Relaxed structures: Si0.28125Ge0.71875/Si0.65625Ge0.34375 on Si0.75Ge0.25(001)

Each layer is strained to the substrate's lattice, and an alloy is one quasirandom cell.

A superlattice of the two layers (Ge52Si44), relaxed in r2SCAN:
96
Lattice="7.7584 0 0 0 7.7584 0 0 0 33.4868" pbc="T T T"
Ge 3.877 0 0.731
Ge 0.012 3.893 0.689
Si 3.865 3.877 0.676
Si 0.002 7.743 0.746
Si 1.915 0.017 2.115
Ge 1.966 3.86 2.115
Ge 5.791 3.881 2.085
Si 5.843 7.757 2.095
Si 1.939 1.913 3.491
Ge 5.818 1.91 3.498
Ge 1.915 5.845 3.517
Ge 5.843 5.849 3.516
Ge 0.03 1.931 4.912
Ge 3.847 1.923 4.913
Si 0.003 5.827 4.926
Ge 3.876 5.833 4.931
Ge 0.004 3.908 6.32
Ge 3.875 3.879 6.347
Ge 0.03 7.729 6.356
Ge 3.848 7.756 6.381
Ge 1.93 3.893 7.783
Ge 5.828 3.889 7.778
Si 1.938 7.744 7.783
Ge 5.819 7.748 7.778
Ge 1.935 1.908 9.172
Ge 5.823 1.935 9.197
Ge 1.94 5.85 9.225
Ge 5.819 5.823 9.25
Ge 0.005 1.901 10.627
Ge 3.874 1.955 10.626
Si 3.869 5.806 10.63
Si 0.009 5.853 10.629
Ge 0.009 3.903 11.989
Si 3.87 3.907 11.997
Si 0.006 7.733 12.035
Ge 3.874 7.73 12.044
Si 1.911 0.012 13.416
Ge 1.961 3.866 13.42
Ge 5.797 3.894 13.398
Si 5.849 7.744 13.388
Si 1.939 1.912 14.788
Ge 5.819 1.902 14.784
Ge 1.908 5.848 14.827
Ge 5.852 5.858 14.834
Ge 0.027 1.911 16.209
Ge 3.852 1.902 16.207
Ge 3.874 5.858 16.238
Si 0.007 5.847 16.254
Si 3.847 0.006 17.641
Ge 3.898 3.876 17.629
Ge 7.741 3.894 17.625
Si 0.034 7.746 17.63
Si 1.945 0.018 19.011
Ge 5.815 0 18.98
Si 5.818 3.881 19.028
Ge 1.942 3.863 19.058
Si 1.968 1.905 20.409
Ge 5.79 1.955 20.415
Ge 5.815 5.806 20.433
Ge 1.944 5.859 20.444
Ge 0.031 1.91 21.793
Si 3.85 1.936 21.812
Si 3.881 5.822 21.842
Si 7.757 5.846 21.815
Si 3.876 0.007 23.173
Ge 0.011 3.902 23.191
Si 3.868 3.871 23.176
Si 0.002 7.736 23.188
Si 5.818 0.021 24.507
Si 5.795 3.858 24.538
Si 1.94 7.751 24.533
Si 1.964 3.886 24.564
Si 1.919 1.933 25.876
Si 5.84 1.926 25.875
Si 1.946 5.825 25.903
Ge 5.812 5.833 25.903
Si 0.001 1.915 27.239
Ge 3.879 1.911 27.245
Si 0.029 5.843 27.266
Si 3.85 5.847 27.273
Si 0.033 0.007 28.623
Ge 3.898 3.903 28.649
Ge 7.742 3.873 28.626
Si 3.848 7.737 28.641
Si 1.943 0.023 30.011
Si 5.824 3.888 30.039
Ge 5.817 7.749 29.981
Ge 1.936 3.856 30.069
Si 1.968 1.899 31.421
Ge 5.789 1.949 31.41
Ge 5.825 5.809 31.449
Ge 1.934 5.862 31.442
Ge 0.023 1.896 32.8
Si 3.856 1.946 32.811
Si 3.873 5.81 32.83
Si 0.005 5.858 32.839
